Relaxed structures: Fdd2 PtF4(010) on C2/m Ga2O3(100)

2 cells of PtF4(010) on 3 of Ga2O3(100), with [001] along [001]; the film is strained by +4.9% and −1.3% in the plane and −0.4% along its normal. The learned potential PET-MAD placed the film on the substrate, for up to three pairs of terminations. DFT then relaxed up to 6 Å on each side of the interface, with the rest of the substrate held and the rest of the film rigid, and the same atoms of each slab alone.

The strained slab of Fdd2 PtF4(010) alone (64 F and 16 Pt atoms), relaxed in r2SCAN+rVV10:
80
Lattice="0 5.807 0 -9.119 0 0 0 0 33.6" pbc="T T F"
F -1.973 2.052 7.357
F -6.552 4.958 7.374
F -6.547 2.213 7.698
F -1.989 5.114 7.705
F -4.148 0.82 8.412
F -8.71 3.701 8.438
Pt -2.308 0.828 8.726
Pt -6.868 3.721 8.735
F -0.245 0.889 9.041
F -4.802 3.804 9.037
F -2.429 2.531 9.892
F -6.994 5.414 9.915
F -7.148 2.375 10.233
F -2.604 5.306 10.233
Pt -8.31 0.822 10.688
Pt -3.745 3.734 10.682
F -4.767 2.258 11.276
F -0.221 5.16 11.288
F -0.342 2.247 11.532
F -4.902 5.152 11.532
F -7.184 0.822 12.323
F -2.594 0.941 12.312
F -2.621 3.73 12.318
F -7.154 3.846 12.308
Pt -1.512 2.235 13.12
Pt -6.072 5.138 13.12
F -4.974 0.855 13.943
F -0.415 3.758 13.943
F -0.494 0.886 13.961
F -5.053 3.79 13.961
F -7.328 2.343 14.669
F -2.691 2.307 14.692
F -7.25 5.211 14.692
F -2.769 5.247 14.669
Pt -3.787 0.785 15.511
Pt -8.347 3.688 15.511
F -4.899 2.292 16.325
F -0.339 5.196 16.325
F -0.226 2.349 16.367
F -4.786 5.253 16.367
F -7.068 0.896 17.041
F -2.508 3.799 17.041
F -2.609 0.85 17.082
F -7.168 3.753 17.082
Pt -6.072 2.235 17.899
Pt -1.512 5.138 17.899
F -5.053 0.886 18.74
F -0.415 0.855 18.722
F -4.974 3.758 18.722
F -0.494 3.79 18.74
F -2.769 2.343 19.449
F -7.328 5.247 19.449
F -7.25 2.307 19.471
F -2.691 5.211 19.471
Pt -8.347 0.785 20.29
Pt -3.787 3.688 20.29
F -0.293 2.296 21.142
F -4.853 2.382 21.114
F -4.852 5.2 21.142
F -0.294 5.286 21.114
F -7.143 0.848 21.836
F -2.584 3.751 21.836
F -2.549 0.905 21.934
F -7.108 3.809 21.934
Pt -1.493 2.265 22.696
Pt -6.053 5.168 22.696
F -5.013 0.917 23.462
F -0.454 3.82 23.462
F -0.406 0.993 23.567
F -4.966 3.897 23.567
F -2.701 2.401 24.241
F -7.261 5.304 24.241
F -7.323 2.561 24.443
F -2.764 5.465 24.443
Pt -3.881 0.992 25.119
Pt -8.44 3.896 25.119
F -0.508 2.762 26.009
F -5.068 5.665 26.009
F -2.872 1.184 26.687
F -7.431 4.087 26.687
